Relaxed surfaces of SeGe2Te (P63mc)

Miller indices refer to the conventional cell with roughly a = 3.9 Å, c = 16.0 Å. A slab's termination, or an adsorbate's site, needn't be the most stable one. Unless it was free, the lattice is the bulk crystal's, which may come from another functional.

A (0001) slab (4 Ge, 2 Se and 2 Te atoms), relaxed in r2SCAN with the first 4 atoms held:
8
Lattice="3.9057 0 0 -1.9529 3.3824 0 0 0 27.2768" pbc="T T F"
Ge 0 0 10.349
Te 0 2.255 11.87
Se 1.953 1.127 15.407
Ge 0 2.255 16.682
Se 0 2.255 7.152
Ge 1.953 1.127 8.425
Ge 0 0 18.604
Te 1.953 1.127 20.125

A (10-10) slab (16 Ge, 8 Se and 8 Te atoms), relaxed in r2SCAN:
32
Lattice="3.9057 0 0 0 16.5532 0 0 0 27.7898" pbc="T T F"
Ge 0 2.871 7.677
Te 1.953 4.616 8.386
Ge 1.953 9.621 8.47
Te 0 12.909 8.622
Se 1.953 16.401 8.885
Se 0 8.294 9.492
Ge 0 1.161 9.616
Ge 1.953 11.748 9.926
Ge 1.953 3.533 10.891
Ge 0 9.734 11.552
Se 0 0.346 11.992
Te 0 5.075 11.997
Te 1.953 13.217 12.221
Se 1.953 8.497 12.692
Ge 1.953 1.656 13.024
Ge 0 11.829 13.52
Ge 0 3.553 14.27
Ge 1.953 9.933 14.766
Se 1.953 0.22 15.097
Te 1.953 4.94 15.569
Se 0 8.622 15.798
Te 0 13.352 15.793
Ge 0 1.458 16.238
Ge 1.953 11.81 16.899
Ge 1.953 3.472 17.863
Ge 0 9.438 18.174
Se 0 0.018 18.298
Se 1.953 8.124 18.905
Te 0 4.632 19.168
Ge 1.953 1.344 19.319
Te 1.953 12.893 19.404
Ge 0 11.148 20.113

A (1 1 -2 10) slab (36 Ge, 18 Se and 18 Te atoms), relaxed in r2SCAN with the first 32 atoms held:
72
Lattice="6.7649 0 0 0 25.6003 0 0 0 27.9777" pbc="T T F"
Ge 2.255 0.287 11.891
Ge 1.127 13.087 11.891
Te 4.51 5.506 12.009
Te 5.637 18.307 12.009
Ge 3.382 3.033 12.111
Ge 0 15.833 12.111
Se 2.255 10.772 12.181
Se 1.127 23.573 12.181
Ge 4.51 11.597 13.154
Ge 5.637 24.397 13.154
Te 1.127 4.017 13.271
Te 2.255 16.817 13.271
Ge 0 1.543 13.374
Se 5.637 9.283 13.444
Ge 3.382 14.344 13.374
Se 4.51 22.083 13.444
Ge 1.127 10.108 14.417
Ge 2.255 22.908 14.417
Te 4.51 2.527 14.534
Te 5.637 15.327 14.534
Ge 3.382 0.054 14.636
Ge 0 12.854 14.636
Se 2.255 7.793 14.706
Se 1.127 20.593 14.706
Ge 4.51 8.618 15.679
Ge 5.637 21.418 15.679
Te 1.127 1.037 15.797
Te 2.255 13.837 15.797
Ge 3.382 11.364 15.899
Ge 0 24.164 15.899
Se 5.637 6.303 15.969
Se 4.51 19.104 15.969
Se 1.218 3.6 7.25
Se 2.165 16.401 7.25
Ge 6.011 4.453 8.367
Ge 4.136 17.253 8.367
Se 4.609 2.266 8.459
Se 5.539 15.066 8.459
Ge 2.388 3.134 9.283
Ge 0.995 15.935 9.283
Ge 3.166 5.651 9.603
Ge 0.217 18.451 9.603
Se 1.183 0.893 9.706
Se 2.199 13.693 9.706
Te 1.096 7.026 10.502
Te 2.287 19.826 10.502
Ge 5.663 1.678 10.696
Ge 4.485 14.479 10.696
Ge 0.009 4.682 10.867
Se 5.62 12.196 10.941
Ge 3.373 17.482 10.867
Se 4.528 24.996 10.941
Ge 1.111 7.016 16.861
Ge 2.271 19.816 16.861
Se 2.274 4.904 16.965
Se 1.109 17.704 16.965
Te 5.659 12.316 17.078
Te 4.488 25.116 17.078
Ge 0.035 9.839 17.203
Ge 3.348 22.639 17.203
Ge 4.228 5.846 18.064
Ge 5.919 18.646 18.064
Te 2.328 10.736 18.345
Te 1.055 23.536 18.345
Ge 3.486 8.281 18.655
Ge 6.662 21.081 18.655
Ge 0.355 6.806 19.375
Ge 3.028 19.607 19.375
Te 5.791 9.184 19.654
Te 4.356 21.984 19.654
Te 2.388 7.525 20.899
Te 0.994 20.325 20.899

A (10-11) slab (16 Ge, 8 Se and 8 Te atoms), relaxed in r2SCAN with the first 12 atoms held:
32
Lattice="3.9057 0 0 1.9529 16.8953 0 0 0 26.9636" pbc="T T F"
Se 1.953 7.085 11.293
Ge 3.906 1.904 11.385
Se 3.906 15.42 11.846
Te 1.953 11.729 12.242
Te 1.953 3.169 12.795
Ge 3.906 10.013 13.042
Ge 1.953 16.444 13.206
Ge 1.953 7.883 13.758
Se 3.906 6.408 14.607
Ge 1.953 1.227 14.699
Se 1.953 14.743 15.16
Te 3.906 11.052 15.556
Ge 1.953 9.391 7.607
Ge 1.953 1.996 8.187
Se 3.906 7.817 8.181
Te 3.906 12.476 8.702
Se 1.953 15.775 8.687
Te 3.906 3.561 9.244
Ge 1.953 10.992 9.619
Ge 3.906 16.829 9.765
Ge 3.906 8.593 10.559
Te 3.906 2.418 16.185
Ge 1.953 9.325 16.323
Ge 3.906 15.82 16.429
Ge 3.906 6.872 17.08
Se 1.953 5.466 17.632
Ge 3.906 0.686 18.27
Se 3.906 14.114 18.279
Te 1.953 9.994 18.96
Ge 3.906 8.15 19.336
Ge 1.953 15.3 19.466
Te 1.953 1.678 19.711
